Relaxed structures from a DFT study of interstitial H in amorphous In-Ga-Zn oxide (In:Ga:Zn = 2:1:3)

They can include metastable forms and reference structures, such as a clean host or a free molecule. Learned potentials proposed many of the starting structures, and made any amorphous part.

A periodic cell (Ga12HIn24O90Zn36, charge +1), relaxed in r2SCAN:
163
Lattice="12.6329 0 0 0 12.6329 0 0 0 12.6329" pbc="T T T"
Ga 8.964 4.423 0.109
In 6.377 12.018 0.08
In 1.826 8.389 0.435
Zn 1.512 1.734 0.546
O 3.466 2.103 0.46
Zn 4.344 5.738 0.528
Zn 10.941 7.042 0.486
Zn 11.507 9.866 0.485
Ga 0.749 5.089 0.562
O 1.624 10.754 0.674
O 8.391 11.22 0.727
Zn 10.845 0.611 0.877
O 12.175 1.964 0.897
O 2.334 6.129 0.853
O 5.696 7.125 1.001
O 5.681 10.229 1.091
O 6.269 1.064 1.309
O 12.493 8.355 1.282
Zn 3.578 10.813 1.312
O 5.153 4.212 1.629
O 11.207 11.46 1.641
O 9.483 3.804 1.77
In 7.952 2.232 1.89
In 7.928 6.736 1.898
O 3.008 8.963 2.096
O 0.264 4.452 2.25
Zn 0.575 11.649 2.154
Zn 3.793 2.759 2.259
O 10.305 6.471 2.297
Ga 9.297 11.62 2.298
O 1.475 0.771 2.402
O 9.467 0.86 2.373
Zn 4.662 8.031 2.409
O 8.16 8.695 2.544
Ga 6.77 9.913 2.552
Zn 0.366 2.425 2.805
Zn 2.255 5.694 2.85
Zn 11.817 7.636 2.989
Zn 5.726 0.17 3.132
O 3.983 11.639 3.061
O 7.303 11.574 3.147
In 10.941 4.588 3.242
Ga 5.254 5.007 3.345
O 7.09 5.588 3.358
O 4.135 6.48 3.378
O 3.142 4.098 3.499
Zn 1.649 8.912 3.538
O 4.608 1.662 3.617
O 1.031 7.043 3.62
O 5.587 9.148 3.804
O 0.833 10.618 3.771
O 7.579 2.398 3.919
O 9.733 10.987 3.973
In 2.849 0.61 4.076
O 11.538 2.323 4.066
Zn 9.293 8.927 4.16
O 11.144 8.615 4.446
In 9.58 1.816 4.457
O 1.624 2.296 4.675
In 4.05 10.361 4.741
In 11.663 10.623 4.798
O 9.636 4.038 4.93
In 7.623 4.317 5.045
O 5.506 4.336 5.057
O 12.023 5.18 5.051
Zn 3.797 7.03 5.187
O 2.783 8.73 5.241
In 7.92 11.561 5.212
Ga 2.794 3.681 5.335
Ga 0.774 6.284 5.309
Zn 5.742 2.05 5.352
O 6.061 12.581 5.395
Zn 6.437 8.655 5.611
O 8.109 9.507 5.629
O 2.519 5.611 5.732
O 3.18 12.007 5.798
O 9.244 0.385 5.912
In 0.075 1.773 5.893
O 12.279 12.331 5.923
O 3.973 2.474 6.134
O 5.326 7.248 6.344
O 5.116 9.945 6.563
H 9.783 9.887 6.612
O 7.228 2.544 6.684
In 10.655 4.885 6.662
O 0.534 7.467 6.667
Zn 5.509 5.354 6.752
O 10.06 6.872 6.813
O 10.715 10.105 6.823
Ga 1.963 8.6 6.946
Zn 1.498 11.882 6.852
O 7.485 5.438 6.951
O 11.622 2.998 7.069
In 5.095 11.934 7.178
Zn 11.414 8.148 7.258
O 1.892 3.799 7.377
Zn 11.021 12.04 7.426
Zn 8.185 0.945 7.523
O 1.223 10.133 7.461
O 1.452 1.018 7.626
Zn 8.426 7.093 7.719
Zn 2.692 5.533 7.928
In 3.239 2.209 8
O 3.041 7.694 8.159
In 5.068 8.376 8.197
O 7.028 12.034 8.151
In 7.49 3.8 8.347
O 4.545 4.64 8.284
Zn 0.327 3.751 8.45
O 9.56 3.959 8.363
O 7.187 8.357 8.537
O 9.864 0.497 8.589
Zn 10.554 2.279 8.556
O 4.621 0.627 8.703
O 11.926 5.335 8.912
O 12.216 11.875 9.058
O 11.937 8.441 9.189
Zn 0.444 10.066 9.266
O 5.014 10.156 9.398
Zn 0.734 0.84 9.454
O 7.621 1.971 9.452
In 7.267 10.295 9.513
Ga 6.301 0.643 9.661
O 12.187 2.405 9.711
O 9.309 6.913 9.728
Zn 10.171 5.182 9.782
Ga 5.105 5.215 9.936
O 2.167 5.692 9.869
O 2.708 2.387 9.963
O 6.944 4.985 10.021
O 5.081 7.061 10.059
In 0.222 6.682 10.163
Zn 10.309 8.579 10.217
O 9.311 10.295 10.177
O 2.079 10.837 10.245
Zn 3.088 7.476 10.333
In 10.524 12.005 10.349
In 7.441 6.97 10.633
Ga 3.789 10.374 10.75
O 7.042 11.97 10.797
Zn 2.519 4.059 10.874
Zn 8.687 2.113 11.038
O 5.467 1.487 11.135
O 1.363 8.112 11.078
In 3.478 0.916 11.214
O 9.979 3.87 11.292
O 7.164 8.897 11.385
O 1.342 0.598 11.484
O 4.419 4.551 11.538
O 11.945 10.928 11.555
O 10.198 1.031 11.652
In 11.783 2.814 11.675
Ga 1.062 11.417 11.688
O 3.744 8.844 11.822
O 4.184 11.705 12.041
O 12.105 5.88 12.1
O 1.124 3.618 12.151
O 10.235 8.592 12.236
Zn 8.725 9.778 12.187
Zn 5.562 8.66 12.42
O 7.657 3.049 12.54
In 5.501 2.909 12.586
O 8.342 6.131 12.581

A periodic cell (Ga12HIn24O90Zn36, charge +1), relaxed in HSE06:
163
Lattice="12.6329 0 0 0 12.6329 0 0 0 12.6329" pbc="T T T"
Ga 8.95 4.42 0.101
In 6.373 12.017 0.081
In 1.827 8.389 0.43
Zn 1.518 1.738 0.54
O 3.48 2.131 0.48
Zn 4.334 5.734 0.522
Zn 11.005 7.079 0.464
Zn 11.507 9.884 0.482
Ga 0.737 5.075 0.571
O 1.623 10.759 0.679
O 8.377 11.219 0.731
Zn 10.838 0.597 0.844
O 12.172 1.942 0.862
O 2.313 6.115 0.866
O 5.649 7.123 1.003
O 5.678 10.236 1.083
O 6.277 1.061 1.303
O 12.5 8.367 1.274
Zn 3.578 10.8 1.31
O 11.194 11.465 1.647
O 5.156 4.219 1.662
O 9.463 3.823 1.768
In 7.954 2.232 1.879
In 8.081 6.76 1.912
O 2.993 8.946 2.088
O 0.162 4.425 2.215
Zn 0.572 11.66 2.157
O 9.457 0.864 2.347
Zn 3.786 2.819 2.312
O 10.312 6.494 2.271
Ga 9.293 11.626 2.289
O 1.466 0.791 2.399
Zn 4.648 8.024 2.42
O 8.156 8.718 2.538
Ga 6.757 9.92 2.547
Zn 0.336 2.422 2.808
Zn 2.282 5.721 2.857
Zn 11.83 7.654 2.991
Zn 5.709 0.18 3.121
O 3.971 11.627 3.067
O 7.287 11.575 3.148
In 10.914 4.61 3.227
Ga 5.425 5.103 3.296
O 7.218 5.632 3.361
O 4.168 6.444 3.392
O 2.922 4.05 3.503
Zn 1.657 8.927 3.548
O 4.582 1.657 3.63
O 1.034 7.053 3.624
O 5.577 9.156 3.797
O 0.803 10.616 3.769
O 7.6 2.401 3.898
O 9.728 11.014 3.969
In 2.835 0.593 4.058
O 11.541 2.254 4.093
Zn 9.275 8.964 4.163
In 9.581 1.796 4.426
O 11.122 8.636 4.421
O 1.628 2.198 4.764
In 4.059 10.369 4.752
In 11.644 10.624 4.792
O 9.65 4.025 4.906
O 5.545 4.361 4.981
O 12.002 5.207 5.029
In 7.644 4.275 5.067
Zn 3.795 7.014 5.196
O 2.799 8.735 5.238
In 7.909 11.576 5.196
Ga 2.739 3.665 5.348
Ga 0.77 6.288 5.306
Zn 5.715 2.056 5.356
O 6.061 12.587 5.407
Zn 6.425 8.673 5.612
O 8.094 9.538 5.622
O 2.501 5.616 5.745
O 3.184 12.009 5.786
O 9.21 0.4 5.887
In 0.039 1.724 5.906
O 12.269 12.295 5.945
O 4.001 2.57 6.172
O 5.331 7.249 6.346
In 10.654 4.866 6.637
O 0.539 7.486 6.65
H 9.774 9.87 6.611
O 5.11 9.952 6.567
O 7.232 2.568 6.671
Zn 5.519 5.341 6.715
O 10.072 6.839 6.847
O 10.704 10.077 6.819
Zn 1.512 11.868 6.845
O 7.492 5.421 6.943
Ga 1.978 8.595 6.944
O 11.634 3.001 7.062
In 5.115 11.929 7.179
Zn 11.421 8.123 7.283
O 1.891 3.787 7.378
Zn 8.185 0.938 7.519
O 1.258 10.125 7.48
Zn 11.029 11.987 7.453
O 1.447 0.991 7.652
Zn 8.423 7.069 7.735
Zn 2.715 5.51 7.933
In 3.215 2.177 7.987
O 3.059 7.706 8.16
In 5.079 8.368 8.201
O 7.028 12.03 8.164
In 7.502 3.798 8.344
O 4.568 4.686 8.279
Zn 0.324 3.744 8.449
O 9.567 3.953 8.351
O 7.188 8.377 8.518
O 9.879 0.491 8.572
Zn 10.569 2.274 8.55
O 4.632 0.625 8.677
O 11.944 5.328 8.945
O 12.206 11.849 9.08
O 11.94 8.426 9.215
Zn 0.459 10.05 9.268
O 7.616 1.967 9.438
O 5.013 10.143 9.4
Zn 0.728 0.816 9.47
In 7.257 10.293 9.515
Ga 6.291 0.643 9.661
O 12.19 2.391 9.72
O 9.295 6.911 9.742
Zn 10.176 5.182 9.768
Ga 5.119 5.222 9.936
O 2.181 5.691 9.87
O 2.751 2.391 9.959
O 6.956 4.992 10.003
O 5.101 7.065 10.073
In 0.244 6.67 10.173
Zn 10.298 8.583 10.221
O 9.3 10.307 10.179
Zn 3.097 7.482 10.324
O 2.074 10.822 10.262
In 10.516 12.005 10.346
In 7.442 6.962 10.65
Ga 3.792 10.386 10.749
O 7.01 11.96 10.798
Zn 2.53 4.055 10.877
Zn 8.666 2.114 11.038
O 5.474 1.503 11.135
O 1.372 8.092 11.091
In 3.492 0.943 11.239
O 9.98 3.869 11.3
O 7.161 8.882 11.381
O 1.376 0.596 11.48
O 4.441 4.551 11.54
O 10.174 1.021 11.63
O 11.944 10.978 11.581
In 11.779 2.814 11.67
Ga 1.071 11.424 11.695
O 3.74 8.86 11.816
O 4.185 11.722 12.031
O 1.116 3.619 12.145
O 12.12 5.882 12.093
O 10.23 8.61 12.243
Zn 8.707 9.784 12.179
Zn 5.555 8.646 12.42
O 7.644 3.049 12.547
In 5.49 2.906 12.603
O 8.312 6.119 12.59

A periodic cell (Ga12HIn24O90Zn36, charge +1), relaxed in r2SCAN:
163
Lattice="12.6329 0 0 0 12.6329 0 0 0 12.6329" pbc="T T T"
Ga 8.943 4.46 0.034
In 6.408 12.044 0.004
Zn 8.532 9.46 0.109
O 3.481 2.147 0.402
In 1.811 8.414 0.424
Zn 1.52 1.792 0.473
Ga 0.69 5.074 0.53
Zn 4.245 5.714 0.461
Zn 11.038 7.152 0.49
Zn 11.49 9.975 0.582
O 1.702 10.764 0.561
O 8.494 11.333 0.625
O 2.256 6.115 0.84
Zn 10.866 0.473 0.889
O 12.162 1.887 0.87
O 5.527 7.097 0.885
O 5.65 10.28 1.007
Zn 3.636 10.796 1.247
O 6.288 1.073 1.267
O 12.48 8.429 1.334
O 5.129 4.218 1.624
O 9.416 3.923 1.747
In 7.942 2.295 1.843
O 8.036 8.775 1.948
O 11.444 11.478 1.903
In 8.173 6.728 1.958
Zn 0.846 11.743 2.03
O 2.976 8.973 2.081
Zn 3.744 2.798 2.249
O 0.174 4.433 2.201
O 1.593 0.892 2.332
O 9.432 0.894 2.317
O 10.35 6.545 2.322
Zn 4.587 7.966 2.326
Ga 9.012 11.7 2.342
Ga 6.671 9.851 2.505
Zn 0.371 2.429 2.78
Zn 2.203 5.704 2.83
O 3.988 11.637 3.024
Zn 5.692 0.187 3.065
Zn 11.753 7.745 3.079
O 7.204 11.521 3.108
In 10.927 4.587 3.23
Ga 5.37 5.092 3.262
O 7.16 5.688 3.375
O 4.104 6.428 3.351
O 2.904 4.042 3.459
Zn 1.612 8.952 3.537
O 4.599 1.681 3.581
O 0.999 7.08 3.619
O 5.529 9.074 3.735
O 1.062 10.779 3.716
O 7.571 2.429 3.872
O 11.509 2.338 4.023
O 9.632 11.135 3.956
In 2.86 0.61 4.072
In 11.67 10.948 4.192
In 9.553 1.809 4.419
O 11.371 8.894 4.53
O 1.578 2.206 4.713
In 4.013 10.351 4.693
O 9.624 4.069 4.913
O 5.498 4.365 4.963
O 11.954 5.295 5.032
In 7.609 4.3 5.051
Zn 3.767 7.004 5.148
O 2.764 8.711 5.225
In 7.903 11.513 5.225
Zn 5.721 2.041 5.309
Ga 2.711 3.662 5.306
Ga 0.766 6.321 5.308
O 6.059 12.577 5.365
Zn 6.366 8.577 5.53
Zn 9.748 8.791 5.499
O 7.991 9.458 5.565
O 2.487 5.611 5.722
O 3.181 11.999 5.787
O 12.203 12.279 5.815
O 9.182 0.418 5.886
In 12.63 1.73 5.884
O 3.962 2.511 6.093
O 5.278 7.22 6.327
O 5.094 9.923 6.506
O 7.198 2.597 6.639
In 10.624 4.951 6.637
Zn 5.485 5.328 6.698
O 10.02 7.066 6.697
O 0.558 7.423 6.744
Zn 1.442 11.837 6.737
O 7.482 5.472 6.931
Ga 1.979 8.597 6.939
O 11.597 3.041 7.014
O 10.509 9.985 7.131
In 5.088 11.906 7.147
O 1.862 3.775 7.327
Zn 11.519 8.141 7.438
Zn 11.032 11.944 7.37
Zn 8.185 0.956 7.499
O 1.23 10.12 7.454
O 1.382 0.966 7.571
Zn 8.401 7.082 7.757
In 3.181 2.151 7.927
Zn 2.679 5.511 7.892
H 9.926 9.969 7.924
O 7.011 12.05 8.115
O 3.051 7.714 8.171
In 5.069 8.386 8.173
In 7.471 3.823 8.326
O 9.546 4.018 8.308
O 4.538 4.669 8.253
Zn 0.293 3.78 8.401
O 9.902 0.508 8.518
Zn 10.529 2.303 8.491
O 7.16 8.336 8.571
O 4.596 0.616 8.664
O 11.883 5.397 8.812
O 12.188 11.839 9.075
Zn 0.449 10.063 9.233
O 11.934 8.445 9.32
Zn 0.68 0.83 9.407
O 7.638 1.98 9.387
O 5.022 10.18 9.362
In 7.292 10.296 9.533
Ga 6.3 0.65 9.599
O 12.163 2.428 9.661
O 9.301 6.919 9.704
O 9.396 10.283 9.707
Zn 10.171 5.183 9.78
O 2.13 5.681 9.821
O 2.692 2.395 9.891
Ga 5.089 5.226 9.913
O 6.931 4.997 10.005
O 5.07 7.07 10.068
In 0.214 6.659 10.164
O 2.038 10.838 10.213
Zn 3.077 7.491 10.309
Zn 10.234 8.623 10.296
In 10.443 11.994 10.313
In 7.415 6.991 10.623
Ga 3.77 10.409 10.698
O 7.131 12.026 10.743
Zn 2.479 4.045 10.825
Zn 8.65 2.086 11.018
In 3.491 0.948 11.143
O 5.492 1.517 11.073
O 1.363 8.073 11.095
O 9.976 3.862 11.254
O 1.348 0.635 11.422
O 7.199 8.933 11.392
O 4.376 4.531 11.488
O 10.161 1.017 11.645
Ga 1.02 11.466 11.631
In 11.733 2.707 11.65
O 11.853 11.152 11.721
O 3.722 8.894 11.772
O 4.216 11.755 11.942
O 1.064 3.616 12.101
O 12.063 5.909 12.08
O 10.237 8.695 12.277
Zn 5.532 8.645 12.357
O 7.64 3.081 12.491
In 5.481 2.918 12.557
O 8.345 6.175 12.564

A periodic cell (Ga12HIn24O90Zn36, charge +1), relaxed in HSE06:
163
Lattice="12.6329 0 0 0 12.6329 0 0 0 12.6329" pbc="T T T"
Ga 8.935 4.459 0.034
In 6.399 12.043 0.006
Zn 8.521 9.456 0.109
O 3.486 2.163 0.409
In 1.808 8.417 0.427
Zn 1.52 1.793 0.461
Ga 0.682 5.062 0.54
Zn 4.235 5.703 0.462
Zn 11.064 7.174 0.488
Zn 11.495 9.987 0.572
O 1.702 10.772 0.566
O 8.471 11.328 0.627
O 12.158 1.876 0.835
Zn 10.86 0.467 0.86
O 2.245 6.095 0.859
O 5.487 7.102 0.891
O 5.645 10.287 1.003
Zn 3.633 10.784 1.249
O 6.292 1.07 1.261
O 12.487 8.441 1.334
O 5.131 4.213 1.638
O 9.41 3.927 1.742
In 7.94 2.3 1.834
O 8.014 8.768 1.943
O 11.437 11.485 1.894
In 8.204 6.738 1.957
Zn 0.834 11.749 2.032
O 2.96 8.962 2.076
O 0.116 4.409 2.185
O 1.578 0.907 2.332
O 9.423 0.904 2.287
Zn 3.746 2.821 2.278
O 10.353 6.554 2.317
Zn 4.572 7.965 2.345
Ga 8.995 11.717 2.33
Ga 6.663 9.858 2.497
Zn 0.331 2.419 2.766
Zn 2.223 5.719 2.844
O 3.977 11.629 3.03
Zn 5.678 0.192 3.06
Zn 11.757 7.752 3.083
O 7.196 11.523 3.104
In 10.907 4.607 3.217
Ga 5.423 5.12 3.246
O 7.203 5.69 3.361
O 4.121 6.413 3.368
O 2.822 4.022 3.47
Zn 1.616 8.962 3.547
O 4.578 1.673 3.597
O 0.997 7.084 3.631
O 5.523 9.091 3.731
O 1.035 10.782 3.714
O 7.59 2.428 3.853
O 9.632 11.184 3.94
O 11.508 2.291 4.043
In 2.846 0.597 4.056
In 11.653 10.952 4.182
In 9.552 1.791 4.394
O 11.336 8.916 4.508
In 4.021 10.361 4.706
O 1.594 2.157 4.766
O 9.628 4.063 4.888
O 5.527 4.377 4.936
In 7.618 4.274 5.047
O 11.935 5.315 5.022
Zn 3.766 7 5.164
O 2.776 8.722 5.227
In 7.905 11.52 5.204
Zn 5.704 2.041 5.327
Ga 2.692 3.65 5.32
Ga 0.761 6.319 5.312
O 6.066 12.574 5.373
Zn 6.363 8.604 5.529
Zn 9.751 8.783 5.538
O 7.996 9.478 5.545
O 2.475 5.61 5.727
O 3.183 12.004 5.772
O 12.192 12.267 5.817
O 9.155 0.429 5.864
In 12.617 1.707 5.884
O 3.979 2.565 6.128
O 5.289 7.231 6.33
O 5.091 9.936 6.51
O 7.205 2.61 6.633
In 10.61 4.931 6.607
Zn 5.508 5.333 6.681
O 10.025 7.046 6.713
O 0.564 7.436 6.733
Zn 1.449 11.83 6.724
O 7.5 5.455 6.918
Ga 1.988 8.597 6.941
O 11.61 3.045 7
In 5.11 11.907 7.146
O 10.511 9.955 7.163
O 1.866 3.767 7.333
Zn 11.044 11.913 7.379
Zn 8.186 0.942 7.497
Zn 11.525 8.093 7.479
O 1.251 10.12 7.462
O 1.377 0.951 7.579
Zn 8.397 7.062 7.772
In 3.161 2.123 7.918
Zn 2.7 5.491 7.902
H 9.931 9.953 7.952
O 7.01 12.049 8.13
O 4.56 4.711 8.249
O 3.068 7.732 8.171
In 5.079 8.389 8.177
In 7.489 3.818 8.318
O 9.559 4.019 8.292
Zn 0.287 3.787 8.393
O 9.915 0.507 8.501
Zn 10.549 2.3 8.479
O 4.606 0.617 8.638
O 7.162 8.351 8.56
O 11.9 5.402 8.844
O 12.184 11.831 9.083
Zn 0.455 10.058 9.229
Zn 0.678 0.821 9.411
O 7.633 1.98 9.38
O 11.946 8.428 9.35
O 5.026 10.171 9.366
In 7.287 10.297 9.541
Ga 6.292 0.652 9.598
O 12.167 2.424 9.664
O 9.292 6.92 9.713
O 9.388 10.295 9.719
Zn 10.175 5.184 9.77
O 2.142 5.679 9.824
O 2.723 2.393 9.886
Ga 5.105 5.233 9.911
O 6.946 5.006 9.979
O 5.091 7.073 10.08
In 0.233 6.645 10.189
O 2.035 10.822 10.225
Zn 3.088 7.497 10.304
Zn 10.232 8.63 10.302
In 10.448 11.995 10.301
In 7.417 6.988 10.626
Ga 3.774 10.419 10.694
O 7.096 12.019 10.747
Zn 2.49 4.038 10.825
Zn 8.636 2.088 11.02
O 5.491 1.535 11.068
O 1.379 8.044 11.119
In 3.501 0.966 11.16
O 9.976 3.866 11.262
O 1.374 0.63 11.415
O 7.197 8.917 11.39
O 4.397 4.532 11.486
O 10.153 1.011 11.615
In 11.727 2.712 11.639
Ga 1.031 11.468 11.634
O 11.862 11.172 11.717
O 3.72 8.91 11.766
O 4.216 11.77 11.928
O 1.055 3.62 12.093
O 12.073 5.915 12.09
O 10.235 8.704 12.284
Zn 5.524 8.636 12.354
O 7.631 3.083 12.498
In 5.476 2.918 12.561
O 8.325 6.166 12.575

A periodic cell (Ga12HIn24O90Zn36, charge +1), relaxed in r2SCAN:
163
Lattice="12.6329 0 0 0 12.6329 0 0 0 12.6329" pbc="T T T"
Ga 8.91 4.419 0.024
Zn 8.556 9.452 0.089
In 6.442 12.009 0.057
O 3.466 2.109 0.382
Zn 11.477 9.909 0.413
Zn 1.503 1.753 0.514
Zn 4.309 5.72 0.46
Zn 10.952 7.101 0.513
In 1.801 8.447 0.506
Ga 0.758 5.066 0.598
O 1.65 10.778 0.622
O 8.476 11.302 0.647
Zn 10.825 0.603 0.823
O 2.31 6.144 0.832
O 12.147 1.975 0.892
O 5.58 7.112 0.923
O 5.651 10.278 1.068
O 6.242 1.057 1.281
O 12.438 8.409 1.312
Zn 3.606 10.834 1.279
O 5.256 4.193 1.538
O 11.241 11.478 1.595
O 9.404 3.856 1.719
In 7.911 2.246 1.846
In 8.039 6.689 1.937
O 8.055 8.74 1.933
O 2.981 9.004 2.144
Zn 0.594 11.672 2.076
Zn 3.919 2.655 2.163
O 9.455 0.897 2.309
O 0.252 4.44 2.268
O 10.283 6.487 2.303
Zn 4.634 8.037 2.347
Ga 9.277 11.634 2.285
O 1.486 0.792 2.356
Ga 6.752 9.876 2.525
Zn 0.38 2.425 2.792
Zn 2.282 5.747 2.825
Zn 11.723 7.693 3.034
Zn 5.749 0.127 3.137
O 7.328 11.518 3.124
O 3.997 11.621 3.057
In 10.91 4.551 3.173
Ga 5.236 5.038 3.233
O 3.235 4.094 3.261
O 7.072 5.599 3.353
O 4.125 6.513 3.357
O 4.593 1.616 3.628
O 1.004 7.045 3.598
Zn 1.572 8.928 3.578
O 0.918 10.719 3.731
O 5.598 9.107 3.771
O 7.545 2.324 3.885
In 2.809 0.555 4.044
O 11.534 2.403 4.05
O 9.788 11.185 3.976
In 9.594 1.741 4.382
O 1.691 2.361 4.601
O 11.385 8.716 4.55
In 4.02 10.322 4.715
In 11.697 10.789 4.668
O 9.534 4.006 4.819
In 7.507 4.221 4.993
O 5.381 4.392 4.987
O 11.871 5.304 4.989
Ga 3.035 3.676 5.077
Ga 0.775 6.2 5.248
Zn 3.756 6.999 5.178
In 8.01 11.463 5.197
O 2.735 8.702 5.262
Zn 5.741 1.911 5.36
O 6.115 12.511 5.37
O 2.51 5.479 5.534
Zn 6.415 8.605 5.571
Zn 9.844 8.657 5.649
O 8.094 9.415 5.627
O 3.148 11.975 5.785
O 12.313 12.494 5.841
O 9.232 0.408 5.927
In 0.165 1.918 5.895
O 3.996 2.491 6.116
O 5.273 7.247 6.349
In 10.477 4.839 6.496
O 5.1 9.926 6.525
O 7.186 2.588 6.634
Zn 5.479 5.36 6.715
O 10.804 10.301 6.702
O 10.012 6.966 6.768
O 0.655 7.23 6.761
Zn 1.437 11.911 6.843
O 7.479 5.446 6.885
O 11.632 3.122 7.037
Ga 1.904 8.589 6.957
H 11.611 9.957 7.123
In 5.083 11.913 7.152
Zn 10.961 12.23 7.3
O 1.073 10.112 7.396
Zn 8.157 0.961 7.502
O 1.458 1.094 7.563
O 1.862 3.95 7.556
Zn 8.342 7.063 7.772
Zn 11.628 7.338 7.765
In 3.21 2.317 7.971
Zn 2.654 5.641 8.007
O 7.003 12.069 8.134
O 3.019 7.725 8.187
In 5.051 8.41 8.191
In 7.461 3.828 8.317
O 9.545 4.059 8.298
O 4.534 4.675 8.269
Zn 10.561 2.37 8.52
Zn 0.247 3.937 8.473
O 9.861 0.615 8.566
O 4.595 0.673 8.611
O 7.146 8.357 8.573
O 11.876 5.584 8.925
O 12.231 11.98 8.971
O 11.957 8.442 9.308
Zn 0.401 10.139 9.273
Zn 0.738 0.96 9.413
O 7.606 2.005 9.384
O 5.033 10.206 9.365
In 7.314 10.335 9.536
Ga 6.264 0.671 9.591
O 12.171 2.535 9.683
O 9.277 6.953 9.681
Zn 10.123 5.222 9.792
O 9.378 10.349 9.832
O 2.622 2.364 9.935
Ga 5.101 5.249 9.915
O 6.944 5.026 9.986
O 2.149 5.765 9.99
O 5.071 7.09 10.074
Zn 10.226 8.674 10.218
O 2.098 10.885 10.18
In 10.526 12.009 10.26
In 0.244 6.72 10.388
Zn 3.097 7.534 10.412
In 7.409 7.021 10.634
Ga 3.804 10.422 10.717
Zn 2.496 4.044 10.847
O 7.067 12.061 10.763
O 5.414 1.577 10.995
Zn 8.677 2.039 10.973
In 3.458 0.92 11.167
O 9.973 3.888 11.237
O 1.367 8.213 11.162
O 7.188 8.955 11.397
O 11.972 10.882 11.434
O 1.3 0.618 11.47
O 4.394 4.544 11.481
O 10.228 1.034 11.588
Ga 1.072 11.431 11.635
In 11.76 2.808 11.669
O 3.751 8.915 11.81
O 4.208 11.753 11.993
O 1.105 3.624 12.145
O 12.076 5.864 12.18
O 10.208 8.607 12.213
Zn 5.557 8.678 12.406
In 5.513 2.925 12.483
O 7.667 2.998 12.457
O 8.299 6.131 12.552

A periodic cell (Ga12HIn24O90Zn36, charge +1), relaxed in HSE06:
163
Lattice="12.6329 0 0 0 12.6329 0 0 0 12.6329" pbc="T T T"
Ga 8.911 4.418 0.034
Zn 8.54 9.441 0.096
In 6.438 12.008 0.06
O 3.472 2.121 0.39
Zn 11.477 9.921 0.406
Zn 1.504 1.745 0.502
Zn 4.296 5.708 0.461
Zn 10.98 7.119 0.509
In 1.792 8.448 0.507
Ga 0.75 5.053 0.607
O 1.645 10.781 0.621
O 8.454 11.29 0.657
Zn 10.812 0.597 0.796
O 12.146 1.957 0.858
O 2.295 6.124 0.85
O 5.531 7.118 0.915
O 5.647 10.284 1.06
O 6.253 1.055 1.275
O 12.441 8.419 1.312
Zn 3.602 10.822 1.278
O 5.245 4.187 1.554
O 11.228 11.486 1.59
O 9.402 3.856 1.725
In 7.913 2.245 1.843
O 8.029 8.728 1.936
In 8.088 6.69 1.953
O 2.964 8.99 2.132
Zn 0.591 11.674 2.076
Zn 3.916 2.678 2.184
O 9.447 0.9 2.293
O 0.205 4.414 2.254
O 10.29 6.484 2.295
Ga 9.275 11.642 2.275
O 1.48 0.803 2.359
Zn 4.623 8.033 2.359
Ga 6.741 9.88 2.517
Zn 0.34 2.407 2.784
Zn 2.303 5.762 2.838
Zn 11.727 7.692 3.035
Zn 5.737 0.127 3.138
O 7.314 11.515 3.126
O 3.982 11.615 3.061
In 10.9 4.553 3.174
Ga 5.271 5.051 3.236
O 3.205 4.092 3.288
O 7.104 5.602 3.34
O 4.145 6.505 3.377
O 4.582 1.609 3.633
O 1.002 7.047 3.603
Zn 1.576 8.935 3.582
O 0.88 10.711 3.726
O 5.585 9.125 3.767
O 7.566 2.337 3.871
In 2.805 0.559 4.034
O 9.78 11.205 3.963
O 11.516 2.38 4.06
In 9.583 1.731 4.369
O 11.343 8.729 4.524
O 1.678 2.334 4.631
In 4.02 10.336 4.725
In 11.671 10.786 4.654
O 9.543 4.011 4.818
In 7.528 4.217 4.988
O 5.429 4.391 4.973
O 11.862 5.314 4.984
Ga 2.983 3.677 5.093
Zn 3.753 7.003 5.192
In 8.007 11.467 5.177
Ga 0.763 6.212 5.252
O 2.741 8.715 5.263
Zn 5.723 1.933 5.372
O 6.122 12.521 5.381
O 2.49 5.488 5.537
Zn 6.406 8.631 5.567
O 8.092 9.434 5.622
Zn 9.837 8.65 5.668
O 3.142 11.987 5.766
O 12.3 12.481 5.836
O 9.212 0.407 5.902
In 0.14 1.892 5.89
O 3.994 2.541 6.13
O 5.279 7.257 6.354
In 10.478 4.838 6.487
O 5.088 9.94 6.527
O 7.196 2.596 6.633
Zn 5.505 5.364 6.701
O 0.645 7.254 6.749
O 10.835 10.279 6.701
O 10.022 6.958 6.787
Zn 1.437 11.901 6.819
O 7.498 5.435 6.885
O 11.645 3.131 7.024
Ga 1.911 8.589 6.958
H 11.666 9.954 7.082
In 5.113 11.913 7.152
Zn 10.968 12.2 7.306
O 1.076 10.106 7.396
Zn 8.157 0.951 7.493
O 1.443 1.081 7.563
O 1.88 3.942 7.566
Zn 8.345 7.049 7.792
Zn 11.639 7.33 7.79
In 3.188 2.284 7.959
Zn 2.69 5.622 8.03
O 3.031 7.735 8.183
In 5.061 8.409 8.196
O 7.007 12.066 8.15
In 7.482 3.823 8.311
O 9.56 4.06 8.29
O 4.558 4.716 8.268
O 9.872 0.617 8.545
Zn 10.58 2.369 8.508
Zn 0.254 3.933 8.462
O 4.611 0.674 8.585
O 7.148 8.37 8.564
O 11.894 5.581 8.945
O 12.221 11.97 8.978
O 11.962 8.429 9.338
Zn 0.401 10.133 9.267
Zn 0.735 0.945 9.414
O 7.605 2.007 9.383
O 5.035 10.196 9.365
In 7.309 10.333 9.544
Ga 6.262 0.673 9.592
O 12.178 2.529 9.684
O 9.272 6.951 9.697
Zn 10.132 5.22 9.789
O 9.368 10.361 9.845
O 2.654 2.358 9.93
Ga 5.122 5.255 9.917
O 6.962 5.035 9.966
O 2.161 5.762 9.998
O 5.089 7.092 10.083
Zn 10.225 8.683 10.228
O 2.091 10.869 10.181
In 10.522 12.011 10.249
In 0.263 6.707 10.398
Zn 3.107 7.538 10.411
In 7.417 7.013 10.647
Ga 3.805 10.434 10.708
O 7.033 12.049 10.768
Zn 2.509 4.034 10.851
O 5.419 1.588 10.997
Zn 8.664 2.049 10.98
In 3.471 0.938 11.185
O 1.377 8.187 11.181
O 9.982 3.893 11.255
O 7.185 8.935 11.395
O 11.972 10.912 11.442
O 1.328 0.61 11.46
O 4.418 4.54 11.479
O 10.216 1.028 11.563
Ga 1.079 11.43 11.631
In 11.76 2.805 11.658
O 3.747 8.933 11.795
O 4.201 11.764 11.978
O 1.096 3.626 12.137
O 12.09 5.873 12.182
O 10.204 8.617 12.225
Zn 5.546 8.671 12.398
In 5.511 2.924 12.492
O 7.662 3.005 12.47
O 8.283 6.12 12.571
